LiAg2Cl3 (Cmmm)

This crystal was built from NaAg2Cl3 (I4/mmm; itself a constructed crystal) by replacing Na by Li, then rearranging the Li and Ag atoms into a pattern of space group Cmmm.

The geometry is from r2SCAN (VASP, 520 eV cutoff) under symmetry constraints. Single-point runs followed with the hybrid HSE06 (Quantum ESPRESSO). Values from PBEsol (VASP) follow a separate relaxation.

Computing times, on virtual CPUs of a shared Intel Xeon server
Method | k-points | One run
r2SCAN (VASP) | 5×5×5 | not given
PBEsol (VASP) | 5×5×5 | not given
HSE06 (Quantum ESPRESSO) | 3×3×3 | 21 min on 16 CPUs
DD-RSH-CAM (VASP) | 3×3×3 | not given
One run is the wall time to compute the 12-atom cell from scratch, at fixed geometry with those k-points, plus any analysis of its bands, orbitals and charges, which differs between methods. One run of DD-RSH-CAM (VASP) leaves out the run for its permittivity.

A machine-learned potential finds that this structure, once disturbed, distorts and gains at least 10 meV per atom. The HSE06 k-mesh misses a band edge, which was reached by a step of 0.31 eV along the r2SCAN bands. Optical values are for the mean permittivity over polarisations, from direct transitions, broadened by 0.1 eV or more, and lack excitons, local fields and phonons. They have a k-mesh of their own (8×8×8), which can leave them a few per cent off. For HSE06 they come from the transitions of r2SCAN, all moved by the difference between the direct gaps, which can jump by a few tenths of an eV where that gap changes its k-point or its bands. The onset of absorption is not the band gap. In tests on known crystals, it was typically 23% too low in PBEsol and 8% too low in r2SCAN, but 9% too high with the hybrid HSE06.

The crystal is orthorhombic, Cmmm (No. 65), with a = 5.457 Å, b = 16.401 Å, c = 5.453 Å. Its sites are Li 4i (0, 0.1702, 0); Ag 4j (0, 0.3326, 1/2), 2b (0, 1/2, 0), 2d (0, 0, 1/2); Cl 4j (0, 0.1652, 1/2), 4i (0, 0.3250, 0), 2c (0, 1/2, 1/2), 2a (0, 0, 0).

Property | Method and value
Band gap (eV) | r2SCAN gives 1.74, HSE06 gives 2.58, PBEsol gives 1.02
Formation energy (eV/atom) | r2SCAN gives −1.081, PBEsol gives −0.884
Volume per atom (Å³) | r2SCAN gives 20.34, PBEsol gives 19.43
Onset of strong absorption (10 per μm), in eV | r2SCAN gives 4.00, HSE06 gives 4.99, PBEsol gives 3.48

In r2SCAN the gap is indirect; the valence edge is mainly Ag d and Cl p; the conduction edge is mainly Ag s and Cl s. The hybrid DD-RSH-CAM in the program VASP disagrees on the band gap, giving 3.93 eV.

At 0 K, PBEsol finds no imaginary vibration at the zone centre, though the machine-learned potential MACE-MPA-0+D3(BJ) finds it unstable, with imaginary vibration at the zone centre (down to 67i cm⁻¹). In r2SCAN another ordering, of space group Cmcm, lies 6 meV/atom lower.